Relaxed point defects in Ga2Ti2O7 (P21/c)

Each is one defect in a periodic cell, named by the atoms that it adds and removes. Nearby atoms may have rearranged, and its site needn't be the most stable one. Unless it was free, the lattice is the bulk crystal's, which may come from another functional.

One interstitial Ga atom (Ga17O56Ti16, charge +1), loosely relaxed in r2SCAN:
89
Lattice="-1.7323 0 10.7679 9.5487 0 5.4843 -0.8662 9.8133 5.384" pbc="T T T"
O 3.281 0.017 2.003
O 0.122 2.33 1.952
O 1.045 0.047 3.422
O 0.257 4.872 3.4
O 6.229 0.004 3.601
Ga 1.166 1.864 3.593
O -0.354 2.543 4.631
O 4.953 2.712 4.621
O 2.066 2.114 5.313
O 4.33 0.054 5.541
O 9.485 0.078 5.574
O 1.337 7.638 5.578
O 0.779 4.859 6.224
Ga 0.666 3.035 6.258
Ga 5.807 2.951 6.339
Ti 3.219 1.151 6.44
Ti 8.429 1.183 6.534
Ti -0.143 6.104 7.033
Ti 4.944 6.099 7.126
O -0.758 2.244 7.327
Ga 2.354 8.017 7.267
O 4.397 2.284 7.397
O 6.899 2.618 7.98
O 1.667 2.693 7.98
O 3.916 4.962 7.998
O 6.146 7.03 8.182
O 0.96 7.058 8.219
O 5.297 0.011 8.879
Ti 2.941 3.729 8.935
Ti 8.296 3.748 8.906
O 3.319 7.628 8.932
Ga 0.291 1.815 8.99
Ga 5.518 1.824 9.025
O 7.236 4.892 9.724
Ti -0.611 8.649 9.79
O -1.102 2.816 9.939
O 2.043 4.879 9.927
Ga 1.934 6.71 9.926
Ga 7.088 6.703 9.922
O 4.099 2.747 9.996
Ti 4.45 8.686 9.976
O 1.177 2.124 10.718
O 3.413 0.079 10.819
O 6.399 2.036 10.759
O -1.682 9.646 10.837
O 5.733 7.637 10.913
O 0.593 7.696 10.871
O 5.105 4.888 11.547
O 2.94 7.13 11.579
O 8.143 7.142 11.551
Ti 7.717 1.119 11.724
Ga -0.154 3.112 11.672
Ga 5.061 3.057 11.683
O -0.293 4.939 11.684
Ti 2.41 1.193 11.794
Ti 4.167 6.043 12.495
Ga 6.735 7.948 12.606
Ga 1.513 7.962 12.606
O 6.774 0.021 12.735
O 3.659 2.238 12.726
Ti -1.133 5.995 12.833
O 1.453 9.786 12.752
O 6.695 9.759 12.808
O 8.245 4.976 13.35
O 0.823 2.781 13.38
O 6.008 2.79 13.424
O 3.124 4.91 13.413
O 5.366 7.009 13.569
O 0.131 7.111 13.612
Ti 7.356 3.744 14.269
O 2.466 7.612 14.302
O 7.705 7.603 14.325
Ga 4.644 1.833 14.389
Ti 2.088 3.79 14.375
O -0.767 9.811 14.37
O 6.415 4.953 15.324
Ga 1.028 6.779 15.32
Ga 6.258 6.847 15.269
Ti -1.674 8.669 15.341
Ti 3.567 8.711 15.301
O 1.311 4.967 15.419
O 5.542 2.12 16.138
O 4.878 7.728 16.275
O 4.253 4.845 17.004
O 2.048 7.221 16.972
O 7.017 6.813 17.149
Ga 6.211 4.785 17.21
Ga 5.795 8.019 18.04
O 6.784 7.608 19.708

One interstitial Ga atom (Ga17O56Ti16, charge +2, atomic moments summing to 0.9 μB), loosely relaxed in r2SCAN:
89
Lattice="-1.7323 0 10.7679 9.5487 0 5.4843 -0.8662 9.8133 5.384" pbc="T T T"
O -0.035 2.323 1.796
O 3.308 0.038 1.964
O 0.916 0.136 3.316
Ga 1.159 1.968 3.337
O 6.464 0.079 3.848
O -0.178 2.834 4.476
O 5.031 2.684 4.641
O 2.154 2.16 5.118
O -0.697 0.131 5.513
O 1.31 7.674 5.6
Ga 0.797 3.128 6.142
O 0.749 4.953 6.092
Ti 3.248 1.1 6.274
Ti 8.427 1.06 6.432
Ga 5.805 3.079 6.37
O 5.721 4.91 6.415
Ti -0.111 6.229 6.945
O 4.43 2.12 7.301
O -0.739 2.401 7.313
Ga 2.362 8.026 7.328
Ti 4.813 6.055 7.396
O 1.701 2.768 7.879
O 8.495 4.794 7.857
O 6.726 2.727 8.078
O 1.002 7.028 8.244
O 3.778 4.875 8.34
O 6.097 7.121 8.359
O 0.145 0.006 8.91
Ga 0.358 1.815 8.905
Ga 5.435 1.678 8.955
O 3.369 7.543 8.962
Ti 2.834 3.596 9.142
Ti 7.877 3.671 9.232
Ti -0.666 8.783 9.829
O -0.822 2.993 9.94
O 4.117 2.549 10.019
Ga 1.892 6.691 9.975
Ga 7.071 6.772 10.035
Ti 4.561 8.645 9.953
O 1.771 4.771 10.203
O 7.268 4.968 10.235
O 1.532 2.169 10.491
O 6.57 2.179 10.658
O 0.566 7.78 10.846
O 3.395 9.708 10.792
O 5.631 7.561 11.072
Ga 0.578 3.643 11.284
O 4.875 4.819 11.486
O 8.135 7.335 11.583
Ti 2.558 1.12 11.74
Ga 5.114 3.019 11.662
O 2.799 7.003 11.676
Ti 7.683 1.184 11.831
O -0.638 4.94 11.767
Ti 4.113 5.997 12.549
Ga 1.41 7.966 12.639
O 6.712 0.006 12.713
O 3.744 2.149 12.734
O 6.6 9.743 12.73
O 1.461 9.809 12.672
Ga 6.671 7.912 12.75
Ti -1.455 6.226 12.912
O 0.857 2.906 13.129
O 8.253 5.203 13.313
O 6.088 2.782 13.376
O 3.122 4.836 13.517
O 5.38 6.825 13.689
O 0.033 7.052 13.681
Ti 7.546 3.767 14.097
O 2.374 7.593 14.339
O 4.513 9.684 14.325
Ga 4.745 1.9 14.424
Ti 2.054 3.718 14.416
O 7.621 7.723 14.445
Ti 3.631 8.54 15.324
Ti -1.631 8.662 15.27
O 1.165 4.895 15.355
Ga 1.005 6.722 15.383
Ga 6.326 6.668 15.414
O 6.659 4.813 15.496
O 7.716 0.091 16.11
O 5.716 2.4 16.253
O 4.853 7.544 16.342
O 2.726 9.702 16.356
Ga 7.281 3.874 17
O 1.958 7.07 17.069
O 7.193 7.189 17.114
Ga 5.7 8.002 18.042
O 6.846 7.483 19.691

One interstitial Ti atom (Ga16O56Ti17, charge +4), loosely relaxed in r2SCAN:
89
Lattice="-1.7323 0 10.7679 9.5487 0 5.4843 -0.8662 9.8133 5.384" pbc="T T T"
O 0.205 2.123 1.821
O 1.325 0.081 3.49
Ga 1.17 1.903 3.512
O 5.026 2.746 4.585
O -0.293 2.524 4.666
O 2.9 4.983 4.786
O 2.221 2.276 5.184
O 4.574 0.114 5.36
O 7.263 1.972 5.391
O 1.193 7.638 5.595
O 0.517 4.886 6.035
Ti 3.349 1.146 6.216
Ga 0.809 3.095 6.217
Ga 5.948 3.092 6.264
Ti 8.528 1.022 6.422
Ti -0.075 6.205 6.997
Ti 4.95 6.167 7.153
O 4.471 2.221 7.277
O -0.761 2.433 7.319
Ga 2.347 8.145 7.323
O 1.711 2.724 7.91
O 4.036 4.877 7.948
O 6.818 2.798 8.002
O 1.049 7.101 8.207
O 9.056 4.727 8.402
O -0.691 5.011 8.427
O 5.895 7.047 8.556
O 0.237 0.012 8.872
Ga 5.451 1.783 8.93
Ti 2.972 3.739 8.915
Ga 0.391 1.822 8.97
O 3.308 7.711 9.012
Ti 7.919 3.589 9.295
Ti -0.553 8.783 9.758
O -1.141 2.629 9.927
O 2.055 4.895 9.872
Ga 1.992 6.721 9.941
O 4.105 2.704 9.99
Ti -1.172 5.947 10.031
Ti 4.608 8.619 9.953
O 7.068 4.836 10.174
Ga 6.964 6.648 10.173
O 6.536 2.206 10.626
O 3.436 0.051 10.676
O 1.23 2.264 10.666
O 8.538 9.672 10.71
O 0.313 7.394 10.764
O -1.54 9.771 10.832
O 5.606 7.636 11.226
Ti 7.823 1.237 11.646
Ti 2.516 1.257 11.647
Ga -0.188 3.129 11.648
O -0.551 4.999 11.572
Ga 5.102 3.102 11.658
O 4.92 4.93 11.726
O 2.73 7.076 11.683
O 7.942 6.977 11.792
O 1.457 9.725 12.34
O 1.64 0.129 12.656
O 6.913 0.173 12.681
O 3.78 2.139 12.687
Ti 4.01 6.086 12.683
Ga 1.323 7.926 12.66
Ti -1.552 6.127 12.89
Ga 6.607 7.876 12.961
O 6.962 9.686 12.956
O 0.731 2.985 13.346
O 6.064 2.798 13.399
O 2.99 4.942 13.582
O -0.107 7.07 13.665
O 5.177 6.965 14.027
Ti 7.556 3.555 14.123
O 2.299 7.656 14.344
O 4.571 9.765 14.319
Ga 4.696 1.761 14.382
O 7.895 7.484 14.417
Ti 1.962 3.792 14.527
Ti -1.609 8.63 15.109
O 6.751 4.908 15.18
Ti 3.603 8.649 15.288
Ga 0.941 6.784 15.403
Ga 5.502 6.226 15.845
O 4.578 7.715 16.737
O 4.34 5.046 16.849
O 7.097 6.73 16.868
O 1.925 7.198 17.074
Ga 5.204 8.45 18.505
O 6.659 7.511 19.61
O 3.943 9.657 19.612

One interstitial Ti atom (Ga16O56Ti17, charge +3, atomic moments summing to 0.9 μB), loosely relaxed in r2SCAN:
89
Lattice="-1.7323 0 10.7679 9.5487 0 5.4843 -0.8662 9.8133 5.384" pbc="T T T"
O 0.21 2.111 1.826
O 1.284 0.045 3.492
Ga 1.165 1.868 3.52
O 5.034 2.75 4.587
O -0.299 2.511 4.661
O 2.924 4.986 4.77
O 2.211 2.26 5.193
O 4.57 0.112 5.362
O 7.266 1.98 5.397
O 1.216 7.662 5.576
O 0.548 4.896 5.969
Ti 3.358 1.152 6.227
Ga 0.798 3.105 6.215
Ga 5.951 3.098 6.27
Ti 8.533 1.023 6.416
Ti -0.078 6.183 6.979
Ti 4.932 6.164 7.167
O 4.477 2.23 7.28
O -0.742 2.404 7.309
Ga 2.333 8.144 7.313
O 1.712 2.756 7.918
O 6.813 2.812 8.01
O 4.014 4.885 7.981
O 1.05 7.088 8.189
O -0.706 4.995 8.306
O 9.021 4.735 8.407
O 5.892 7.045 8.557
O 0.248 0.023 8.867
Ga 5.451 1.797 8.94
Ga 0.387 1.835 8.961
Ti 2.954 3.752 8.955
O 3.307 7.722 9.003
Ti 7.919 3.596 9.307
Ti -0.587 8.726 9.763
O -1.104 2.649 9.933
O 2.035 4.915 9.901
Ga 1.982 6.746 9.938
O 4.107 2.708 10.006
Ti -1.198 5.86 10.027
Ti 4.609 8.617 9.955
O 7.063 4.837 10.201
Ga 6.985 6.653 10.165
O 6.536 2.196 10.627
O 3.458 0.031 10.688
O 1.26 2.266 10.661
O 0.376 7.444 10.796
O -1.556 9.749 10.833
O 5.614 7.633 11.22
Ti 2.528 1.245 11.641
Ti 7.828 1.226 11.649
O -0.547 4.976 11.621
Ga -0.177 3.115 11.655
Ga 5.119 3.1 11.682
O 4.927 4.93 11.734
O 2.767 7.094 11.678
O 7.964 7.004 11.766
O 1.493 9.744 12.395
O 1.627 0.129 12.647
Ga 1.323 7.93 12.635
O 6.913 0.166 12.69
O 3.767 2.138 12.692
Ti 4.016 6.092 12.685
Ti -1.541 6.116 12.875
O 6.94 9.693 12.929
Ga 6.621 7.872 12.957
O 6.061 2.782 13.39
O 0.735 2.951 13.358
O 2.977 4.933 13.552
O -0.109 7.091 13.665
O 5.149 6.995 14.032
Ti 7.56 3.603 14.14
O 2.302 7.654 14.333
O 4.565 9.78 14.305
Ga 4.717 1.773 14.378
O 7.857 7.472 14.395
Ti 1.972 3.784 14.515
Ti -1.597 8.636 15.098
O 6.655 4.888 15.169
Ti 3.618 8.639 15.264
Ga 0.943 6.787 15.391
Ga 5.51 6.238 15.86
O 4.573 7.722 16.735
O 4.316 5.049 16.87
O 7.081 6.737 16.914
O 1.917 7.188 17.076
Ga 5.211 8.441 18.504
O 6.646 7.526 19.629
O 3.944 9.66 19.621
O 6.829 9.691 21.473

O in place of one Ga atom (Ga15O57Ti16, charge +1, atomic moments summing to 1.7 μB), loosely relaxed in r2SCAN:
88
Lattice="-1.7323 0 10.7679 9.5487 0 5.4843 -0.8662 9.8133 5.384" pbc="T T T"
O 3.376 0.008 2.034
O 0.276 1.999 2.113
O 0.86 1.265 3.066
O 5.038 2.571 4.538
O -0.444 2.702 4.873
O -0.56 0.009 5.181
O 2.42 2.444 5.19
O 1.276 7.725 5.605
Ti 3.454 1.179 6.196
Ga 0.865 3.12 6.161
Ga 6.024 3.074 6.231
O 0.74 4.973 6.19
O 5.752 4.883 6.345
Ti 8.486 1.06 6.41
Ti -0.272 6.065 7.148
O 2.451 0.092 7.169
O 4.677 2.122 7.225
O -0.545 2.18 7.313
Ti 4.824 6.045 7.288
Ga 2.276 8.006 7.304
O 1.815 2.785 7.858
O 7.03 2.694 7.974
O -1.207 4.904 8.136
O 3.743 4.918 8.208
O -0.075 9.747 8.157
O 5.998 7.12 8.342
O 0.783 7.185 8.299
O 9.034 4.859 8.474
Ga 5.589 1.811 8.924
Ga 0.418 1.85 8.908
O 0.307 0.033 8.953
O 3.236 7.507 8.956
Ti 2.866 3.648 9.115
Ti 7.967 3.684 9.33
Ti -0.674 8.551 9.639
Ti 4.585 8.597 9.778
O 4.287 2.789 9.927
Ga 1.854 6.69 10.019
Ga 7.026 6.697 10.046
O -0.806 2.881 10.062
O 1.748 4.813 10.102
O 6.898 4.881 10.158
O 1.644 2.237 10.397
O 6.581 2.195 10.655
O 3.52 9.715 10.687
O 0.499 7.807 10.849
O 5.618 7.63 11.002
Ga 0.566 3.658 11.246
Ti 7.94 1.243 11.61
Ga 5.222 3.116 11.656
O 7.959 7.043 11.749
Ti 2.49 1.202 11.789
O -0.354 5.15 11.766
O 2.635 6.961 11.763
O 4.604 4.837 11.952
O 7.017 0.041 12.539
O 3.936 2.028 12.584
Ga 1.301 8.092 12.641
Ga 6.496 7.866 12.736
O 6.681 9.705 12.674
Ti -1.368 6.113 12.806
O 1.276 2.894 12.872
Ti 3.763 6.033 12.918
O 6.166 2.827 13.424
O -0.125 7.288 13.693
O 5.115 7.043 13.784
O 2.877 4.878 14.05
Ga 4.775 1.793 14.3
O 2.363 7.601 14.284
O 4.577 9.809 14.365
Ti 1.766 3.42 14.542
O 7.491 7.557 14.456
Ti 7.333 3.753 14.579
O 0.88 4.992 15.06
Ti -1.556 8.671 15.167
Ga 0.939 6.825 15.342
Ti 3.588 8.677 15.274
O 6.329 4.886 15.483
Ga 6.107 6.706 15.523
O 5.718 2.158 16.068
O 2.484 9.786 16.135
O 7.778 0.036 16.154
O 4.705 7.696 16.438
O 1.878 7.037 17.026
O 7.021 7.063 17.192
Ga 5.664 8.098 18.136
O 3.893 9.765 19.693
O 6.679 7.603 19.787

O in place of one Ga atom (Ga15O57Ti16, charge +3), loosely relaxed in r2SCAN:
88
Lattice="-1.7323 0 10.7679 9.5487 0 5.4843 -0.8662 9.8133 5.384" pbc="T T T"
O 3.301 0.032 2.037
O 0.197 2.144 2.112
O 0.883 0.204 2.904
O 0.812 1.513 3.106
O -0.405 2.645 4.84
O 2.407 2.423 5.168
O 1.243 7.699 5.647
O 0.83 4.994 6.074
Ga 6.022 3.05 6.176
Ga 0.857 3.146 6.173
O 5.74 4.851 6.235
Ti 3.391 1.162 6.289
Ti 8.45 1.086 6.434
Ti -0.181 6.111 7.054
O 2.39 0.066 7.243
O 4.69 2.131 7.196
Ti 4.855 6.02 7.224
O -0.536 2.18 7.282
Ga 2.298 8.022 7.338
O 1.849 2.758 7.815
O 7.051 2.712 7.959
O -1.089 4.925 8.037
O 3.722 4.945 8.145
O 6.032 7.006 8.337
O 0.765 7.257 8.304
O 8.945 4.908 8.598
Ga 0.45 1.813 8.872
Ga 5.592 1.826 8.905
O 0.256 0.002 8.954
O 5.417 0.019 8.994
O 3.216 7.539 8.998
Ti 2.876 3.675 9.082
Ti 7.904 3.664 9.386
Ti -0.653 8.544 9.624
Ti 4.539 8.615 9.842
O 4.339 2.883 9.89
O -0.764 2.89 9.995
Ga 1.837 6.694 10.028
O 1.733 4.821 10.084
Ga 6.995 6.657 10.056
O 1.692 2.244 10.345
O 6.816 4.823 10.283
O 6.618 2.194 10.622
O -1.442 9.793 10.558
O 3.475 9.766 10.737
O 0.445 7.761 10.877
O 5.615 7.636 11.018
Ga 0.577 3.643 11.192
Ti 7.919 1.199 11.62
Ga 5.252 3.19 11.616
O 7.969 7.041 11.731
Ti 2.487 1.211 11.763
O 2.638 7.006 11.763
O -0.363 5.033 11.917
O 4.44 4.803 12.142
O 6.994 0.012 12.549
O 3.981 1.989 12.501
Ga 6.506 7.858 12.742
Ga 1.259 8.068 12.655
O 6.722 9.702 12.741
O 1.281 2.763 12.821
Ti -1.389 6.077 12.864
Ti 3.679 6.114 13.004
O 6.22 2.817 13.356
O -0.101 7.218 13.747
O 5.103 7.058 13.798
O 2.497 4.93 14.046
Ga 4.849 1.741 14.2
O 2.403 7.577 14.289
Ti 1.754 3.177 14.521
Ti 7.423 3.777 14.466
O 7.502 7.563 14.466
O 1.399 5.05 15.02
O 3.34 2.563 15.166
Ti -1.603 8.676 15.223
Ti 3.605 8.677 15.296
O 6.413 4.876 15.398
Ga 0.946 6.908 15.38
Ga 6.135 6.686 15.536
O 5.668 2.091 16.034
O 2.425 9.738 16.135
O 7.814 0.073 16.251
O 4.716 7.667 16.448
O 1.884 7.078 17.042
O 7.026 7.008 17.221
Ga 5.663 8.052 18.156
O 3.835 9.715 19.665
O 6.661 7.617 19.818

O in place of one Ga atom (Ga15O57Ti16, charge -1), loosely relaxed in r2SCAN:
88
Lattice="-1.7323 0 10.7679 9.5487 0 5.4843 -0.8662 9.8133 5.384" pbc="T T T"
O -0.042 2.592 1.862
O 1.796 0.306 3.163
O 4.956 2.571 4.664
O -0.43 2.694 4.785
O 2.411 2.466 5.29
O 1.319 7.743 5.544
Ti 3.499 1.225 6.169
Ga 0.84 3.096 6.168
Ga 6.018 3.015 6.313
O 0.673 4.939 6.293
Ti 8.512 1.186 6.626
O 2.468 0.137 7.113
Ti 4.99 6.067 7.135
O -0.549 2.142 7.238
Ti -0.33 6.019 7.23
Ga 2.289 7.875 7.234
O 4.631 2.139 7.326
O 2.063 9.779 7.566
O 6.991 2.615 8.014
O 1.721 2.833 7.985
O 3.925 4.942 8.037
O -0.301 9.754 7.981
O 0.837 7.132 8.278
O 6.06 7.113 8.303
Ga 0.341 1.89 8.927
O 3.268 7.597 8.901
O 0.225 0.055 8.958
Ga 5.555 1.83 9.034
Ti 8.349 3.655 8.963
Ti 2.943 3.788 9.019
O 5.109 0.058 9.302
Ti -0.583 8.606 9.538
O 7.218 4.837 9.781
Ti 4.632 8.611 9.753
O -1.032 2.748 9.961
O 4.177 2.791 9.984
O 2.027 4.945 9.983
Ga 7.107 6.638 9.989
Ga 1.938 6.756 10.026
O -1.434 9.789 10.517
O 1.288 2.192 10.642
O 6.476 2.117 10.749
O 3.611 9.726 10.703
O 0.571 7.825 10.81
O 5.737 7.661 10.928
Ti 7.932 1.21 11.54
O -0.249 5.011 11.514
Ga 5.136 3.085 11.689
Ga -0.223 3.183 11.702
O 4.914 4.906 11.719
O 8.018 7.026 11.707
O 2.78 7.023 11.773
Ti 2.219 1.412 11.988
O 7.024 0.03 12.509
Ti -1.141 6.144 12.538
Ga 1.455 8.134 12.612
O 3.728 2.185 12.653
Ga 6.587 7.915 12.687
Ti 3.961 5.943 12.788
O 6.675 9.736 12.866
O 1.091 2.778 13.097
O 5.999 2.814 13.467
O 8.184 4.829 13.55
O 0.034 7.243 13.521
O -1.833 5.048 13.726
O 5.256 6.991 13.712
O 3.088 4.8 13.826
Ga 4.663 1.82 14.394
O 7.623 7.508 14.421
O 2.328 7.763 14.383
Ti 1.802 3.622 14.586
Ti 7.197 3.735 14.572
O 0.855 4.995 15.169
Ga 0.895 6.803 15.243
Ti -1.643 8.775 15.278
O 6.334 4.919 15.537
Ga 6.122 6.745 15.46
Ti 3.32 8.724 15.621
O 5.642 2.064 16.121
O 7.764 0.127 16.292
O 4.653 7.636 16.451
O 2.126 9.731 16.624
O 4.155 4.842 17.018
O 1.948 7.06 16.953
O 7.044 7.089 17.131
Ga 5.742 8.081 18.128
O 3.79 9.807 19.55
O 6.677 7.727 19.814

O in place of one Ga atom (Ga15O57Ti16, charge -3), loosely relaxed in r2SCAN:
88
Lattice="-1.7323 0 10.7679 9.5487 0 5.4843 -0.8662 9.8133 5.384" pbc="T T T"
O -0.067 2.632 1.876
O -0.042 5.034 3.04
O 0.972 0.294 3.216
O 4.914 2.591 4.673
O -0.529 2.602 4.768
O 2.352 2.442 5.294
O 9.521 0.23 5.61
O 1.305 7.741 5.564
O 0.502 4.814 6.054
Ti 3.461 1.248 6.185
Ga 0.769 2.999 6.157
Ga 5.94 3.12 6.293
Ti 8.446 1.288 6.609
O 2.427 0.13 7.113
Ti -0.261 5.955 7.121
Ti 4.865 6.151 7.189
O -0.588 2.118 7.261
O 4.541 2.26 7.328
Ga 2.179 8.023 7.362
O 2.669 9.808 7.546
O 0.281 8.821 7.879
O 6.951 2.685 7.972
O 1.637 2.853 8.027
O 3.831 4.999 8.091
O 1.14 6.554 8.189
O 6.047 7.136 8.297
O 0.126 0.009 8.967
O 5.332 0.046 8.955
Ga 0.273 1.855 8.972
Ga 5.538 1.87 8.995
Ti 8.355 3.653 8.963
Ti 2.907 3.775 9.038
O 3.281 7.594 8.991
Ti -0.601 8.685 9.606
O 7.208 4.851 9.756
Ti 4.611 8.64 9.82
O -1.109 2.781 9.952
O 4.151 2.785 9.973
Ga 1.954 6.636 9.998
Ga 7.094 6.649 10.006
O 2.112 4.821 10.212
O 1.126 2.062 10.7
O 6.4 2.084 10.736
O 0.613 7.796 10.742
O -1.611 9.734 10.668
O 3.333 0.178 10.791
O 3.645 9.754 10.825
O 5.744 7.663 10.96
O -0.322 4.989 11.486
Ti 7.832 1.189 11.603
Ga -0.201 3.143 11.708
Ga 5.114 3.083 11.698
O 4.972 4.91 11.711
O 2.803 7.015 11.75
O 8.058 7.069 11.69
Ti 2.357 1.284 11.897
O 6.898 0.073 12.633
Ti -1.126 6.117 12.578
Ga 1.474 8.11 12.569
O 3.767 2.193 12.692
Ga 6.652 7.937 12.72
Ti 3.996 5.957 12.765
O 6.754 9.768 12.858
O 1.088 2.912 13.104
O 6.021 2.832 13.471
O 8.185 4.871 13.518
O 0.09 7.206 13.505
O 5.246 7.03 13.698
O 3.143 4.815 13.813
O 4.683 0.016 14.283
O 2.375 7.758 14.334
Ga 4.641 1.847 14.392
O 7.596 7.545 14.428
Ti 1.813 3.674 14.569
Ti 7.184 3.801 14.552
O 0.965 5.066 15.267
Ga 0.951 6.881 15.296
Ti -1.706 8.784 15.387
Ti 3.519 8.797 15.372
O 6.279 4.966 15.522
Ga 6.162 6.798 15.464
O 5.578 2.157 16.118
O 4.759 7.773 16.399
O 4.022 4.943 17.013
O 1.929 7.215 17.014
O 7.051 7.065 17.198
Ga 5.735 8.097 18.142
O 6.655 7.755 19.853

O in place of one Ga atom (Ga15O57Ti16, charge +2, atomic moments summing to 0.9 μB), loosely relaxed in r2SCAN:
88
Lattice="-1.7323 0 10.7679 9.5487 0 5.4843 -0.8662 9.8133 5.384" pbc="T T T"
O 3.435 0.044 2.05
O 0.256 1.996 2.177
O 0.871 1.254 3.095
O -0.447 2.739 4.882
O -0.573 0.017 5.197
O 2.396 2.425 5.166
O 1.225 7.726 5.663
O 0.885 5.014 6.08
Ga 6.023 3.059 6.18
Ga 0.844 3.161 6.175
O 5.731 4.861 6.229
Ti 3.372 1.174 6.294
Ti 8.411 1.108 6.479
Ti -0.157 6.117 7.036
O 2.373 0.068 7.244
O 4.673 2.15 7.191
Ti 4.846 6.032 7.217
O -0.52 2.177 7.312
Ga 2.3 8.054 7.353
O 1.861 2.76 7.813
O 7.055 2.681 7.939
O -1.062 4.931 8.025
O 3.727 4.961 8.157
O -0.061 9.73 8.186
O 6.037 7.005 8.32
O 0.803 7.196 8.306
O 8.89 4.944 8.588
O 5.425 0.014 8.944
Ga 0.462 1.802 8.89
Ga 5.59 1.823 8.895
O 3.228 7.555 9.01
Ti 2.874 3.679 9.082
Ti 7.897 3.66 9.39
Ti -0.7 8.549 9.652
O 4.335 2.886 9.883
Ti 4.543 8.635 9.856
O -0.756 2.898 10.001
Ga 6.983 6.631 10.047
Ga 1.835 6.697 10.018
O 1.74 4.82 10.099
O 1.693 2.241 10.349
O 6.765 4.801 10.3
O 6.6 2.176 10.603
O 3.471 9.778 10.753
O 0.451 7.762 10.87
O 5.596 7.604 11.008
Ga 0.581 3.637 11.209
Ti 7.919 1.235 11.633
Ga 5.283 3.232 11.593
O 7.97 7.041 11.72
Ti 2.546 1.207 11.758
O 2.63 7.002 11.763
O -0.378 5.025 11.916
O 4.422 4.804 12.15
O 6.992 0.031 12.547
O 4.041 1.996 12.492
Ga 1.247 8.067 12.648
Ga 6.495 7.845 12.727
O 6.637 9.689 12.677
O 1.32 2.805 12.821
Ti -1.398 6.073 12.862
Ti 3.659 6.113 13.009
O 6.258 2.836 13.345
O -0.104 7.203 13.743
O 5.078 7.062 13.796
O 2.529 4.943 14.11
Ga 4.876 1.76 14.2
O 2.384 7.584 14.282
O -0.621 9.805 14.37
Ti 1.756 3.185 14.525
Ti 7.452 3.788 14.464
O 7.463 7.572 14.454
O 1.395 5.062 15.04
O 3.345 2.565 15.156
Ti -1.653 8.705 15.262
Ti 3.618 8.678 15.259
O 6.43 4.889 15.389
Ga 0.925 6.925 15.385
Ga 6.125 6.688 15.537
O 5.674 2.128 16.031
O 2.467 9.764 16.075
O 7.75 0.122 16.227
O 4.718 7.68 16.442
O 1.871 7.092 17.043
O 7.036 7.032 17.213
Ga 5.67 8.071 18.156
O 3.862 9.73 19.698
O 6.643 7.637 19.825

O in place of one Ga atom (Ga15O57Ti16, charge -2, atomic moments summing to 0.8 μB), loosely relaxed in r2SCAN:
88
Lattice="-1.7323 0 10.7679 9.5487 0 5.4843 -0.8662 9.8133 5.384" pbc="T T T"
O -0.049 2.575 1.878
O -0.092 5.029 2.99
O 1.321 0.399 3.569
O 4.942 2.546 4.685
O -0.468 2.663 4.814
O 2.389 2.465 5.313
O 1.35 7.749 5.531
Ti 3.494 1.228 6.167
Ga 0.813 3.085 6.189
Ga 6.001 3.046 6.303
O 0.67 4.929 6.318
Ti 8.533 1.204 6.542
O 2.478 0.116 7.111
Ti -0.307 6.051 7.241
Ti 4.943 6.082 7.158
O -0.612 2.195 7.285
O 4.594 2.187 7.324
Ga 2.318 7.963 7.252
O 2.416 9.771 7.483
O 6.964 2.662 8.007
O 1.687 2.79 7.998
O 3.874 4.925 8.011
O -0.44 9.779 8.042
O 6.081 7.095 8.281
O 0.858 7.174 8.273
O 0.199 0.034 8.873
O 3.312 7.53 8.918
O 5.337 0.025 9.049
Ga 0.295 1.872 8.968
Ga 5.541 1.852 9.014
Ti 8.351 3.638 8.969
Ti 2.91 3.769 9
Ti -0.634 8.65 9.675
O 7.221 4.823 9.794
Ti 4.624 8.599 9.782
O -1.1 2.743 9.979
O 4.147 2.786 9.976
O 1.98 4.922 9.957
Ga 7.116 6.626 9.99
Ga 1.934 6.74 9.999
O -1.584 9.747 10.644
O 1.179 2.105 10.678
O 3.606 9.701 10.739
O -1.695 0.117 10.819
O 6.416 2.096 10.759
O 0.553 7.783 10.836
O 3.273 0.091 10.857
O 5.733 7.615 10.929
O -0.267 4.975 11.529
Ti 7.846 1.238 11.629
Ga -0.191 3.133 11.725
Ga 5.079 3.067 11.706
O 4.895 4.89 11.715
O 2.772 6.99 11.744
O 8.031 7.028 11.702
Ti 2.301 1.253 11.91
O 6.966 0.054 12.616
Ti -1.12 6.117 12.564
Ga 1.468 8.108 12.607
O 3.747 2.126 12.689
Ga 6.589 7.924 12.683
O 6.653 9.757 12.706
Ti 3.951 5.933 12.79
O 1.101 2.825 13.112
O 6.009 2.826 13.461
O 0.052 7.229 13.541
O 8.208 4.892 13.606
O 5.24 6.998 13.698
O 3.119 4.784 13.845
O 2.392 7.706 14.322
Ga 4.652 1.814 14.388
O 7.589 7.566 14.388
Ti 1.8 3.612 14.586
Ti 7.188 3.761 14.569
O 0.884 5.008 15.194
Ti -1.607 8.75 15.249
Ga 0.957 6.812 15.263
Ga 6.159 6.769 15.444
Ti 3.497 8.752 15.41
O 6.309 4.942 15.534
O 5.648 2.126 16.097
O 4.747 7.712 16.415
O 4.11 4.877 17.009
O 1.975 7.126 16.958
O 7.093 7.086 17.139
Ga 5.762 8.073 18.122
O 3.826 9.792 19.629
O 6.689 7.702 19.813
